Relaxed structures: Zn(0001) on CaF2(111) (fluorite structure)

The metal film is strained to fit the substrate, and the learned potential PET-MAD placed it. DFT then relaxed the substrate's upper half and the film's two nearest planes, with the rest of the film rigid.

The interface (12 Ca, 24 F and 36 Zn atoms), relaxed in r2SCAN+rVV10:
72
Lattice="7.6596 0 0 3.8298 6.6334 0 0 0 29.1666" pbc="T T F"
F 3.834 2.212 5.5
F 7.664 2.212 5.5
F 5.749 5.528 5.5
F 9.579 5.528 5.5
Ca 1.916 1.104 6.313
Ca 5.746 1.104 6.313
Ca 3.831 4.42 6.313
Ca 7.661 4.42 6.313
F 0.002 0 7.116
F 3.832 0 7.116
F 1.917 3.316 7.116
F 5.747 3.316 7.116
F 1.916 1.105 8.659
F 5.745 1.105 8.659
F 3.83 4.422 8.659
F 7.66 4.422 8.659
Ca 0 0 9.454
Ca 3.83 0 9.454
Ca 1.915 3.317 9.454
Ca 5.745 3.317 9.454
F 3.826 2.209 10.24
F 9.576 5.529 10.243
F 7.667 2.209 10.252
F 5.746 5.535 10.252
F 3.858 0 11.795
F 1.929 3.342 11.795
F 5.74 3.315 11.786
F 11.469 6.622 11.804
Ca 3.824 2.208 12.563
Ca 7.673 2.215 12.576
Ca 5.754 5.538 12.576
Ca 9.576 5.53 12.593
F 1.92 1.109 13.291
F 7.651 4.418 13.334
F 5.746 1.137 13.383
F 3.856 4.408 13.384
Zn 5.642 1.768 15.794
Zn 4.344 4.016 15.79
Zn 6.919 4.003 15.952
Zn 3.101 1.799 16.167
Zn 8.175 1.799 16.22
Zn 9.469 3.999 16.228
Zn 5.637 6.195 16.212
Zn 8.191 6.215 16.226
Zn 10.746 6.212 16.23
Zn 1.826 1.061 18.56
Zn 4.381 1.068 18.615
Zn 6.92 1.066 18.62
Zn 3.109 3.271 18.608
Zn 5.65 3.269 18.638
Zn 8.196 3.272 18.63
Zn 4.378 5.471 18.621
Zn 6.925 5.472 18.614
Zn 9.481 5.481 18.612
Zn 3.088 1.79 20.977
Zn 5.641 1.79 20.977
Zn 8.194 1.79 20.977
Zn 4.364 4.001 20.977
Zn 6.918 4.001 20.977
Zn 9.471 4.001 20.977
Zn 5.641 6.212 20.977
Zn 8.194 6.212 20.977
Zn 10.747 6.212 20.977
Zn 1.811 1.053 23.348
Zn 4.364 1.053 23.348
Zn 6.917 1.053 23.348
Zn 3.088 3.264 23.348
Zn 5.641 3.264 23.348
Zn 8.194 3.264 23.348
Zn 4.364 5.475 23.348
Zn 6.918 5.475 23.348
Zn 9.471 5.475 23.348

The substrate's slab alone (12 Ca and 24 F atoms), relaxed in r2SCAN+rVV10:
36
Lattice="7.6596 0 0 3.8298 6.6334 0 0 0 29.1666" pbc="T T F"
F 3.834 2.212 5.5
F 7.664 2.212 5.5
F 5.749 5.528 5.5
F 9.579 5.528 5.5
Ca 1.916 1.104 6.313
Ca 5.746 1.104 6.313
Ca 3.831 4.42 6.313
Ca 7.661 4.42 6.313
F 0.002 0 7.116
F 3.832 0 7.116
F 1.917 3.316 7.116
F 5.747 3.316 7.116
F 1.916 1.105 8.659
F 5.745 1.105 8.659
F 3.83 4.422 8.659
F 7.66 4.422 8.659
Ca 0 0 9.454
Ca 3.83 0 9.454
Ca 1.915 3.317 9.454
Ca 5.745 3.317 9.454
F 3.83 2.211 10.252
F 7.66 2.211 10.252
F 5.745 5.528 10.252
F 9.574 5.528 10.252
F 1.913 3.314 11.797
F 5.743 3.314 11.797
F 3.828 6.631 11.797
F 7.658 6.631 11.797
Ca 3.825 2.21 12.597
Ca 7.655 2.21 12.597
Ca 5.74 5.526 12.597
Ca 9.57 5.526 12.597
F 1.911 1.103 13.413
F 5.741 1.103 13.413
F 3.826 4.42 13.413
F 7.656 4.42 13.413

The strained film alone (36 Zn atoms), relaxed in r2SCAN+rVV10:
36
Lattice="7.6596 0 0 3.8298 6.6334 0 0 0 29.1666" pbc="T T F"
Zn 2.926 1.843 15.547
Zn 5.479 1.843 15.547
Zn 8.032 1.843 15.547
Zn 4.202 4.055 15.547
Zn 6.755 4.055 15.547
Zn 9.309 4.055 15.547
Zn 5.479 6.266 15.547
Zn 8.032 6.266 15.547
Zn 10.585 6.266 15.547
Zn 1.657 1.109 18.023
Zn 4.21 1.109 18.023
Zn 6.763 1.109 18.023
Zn 2.933 3.32 18.023
Zn 5.487 3.32 18.023
Zn 8.04 3.32 18.023
Zn 4.21 5.531 18.023
Zn 6.763 5.531 18.023
Zn 9.316 5.531 18.023
Zn 2.933 1.843 20.392
Zn 5.486 1.843 20.392
Zn 8.039 1.843 20.392
Zn 4.21 4.054 20.392
Zn 6.763 4.054 20.392
Zn 9.316 4.054 20.392
Zn 5.486 6.265 20.392
Zn 8.039 6.265 20.392
Zn 10.592 6.265 20.392
Zn 1.656 1.106 22.762
Zn 4.21 1.106 22.762
Zn 6.763 1.106 22.762
Zn 2.933 3.317 22.762
Zn 5.486 3.317 22.762
Zn 8.039 3.317 22.762
Zn 4.209 5.528 22.762
Zn 6.763 5.528 22.762
Zn 9.316 5.528 22.762
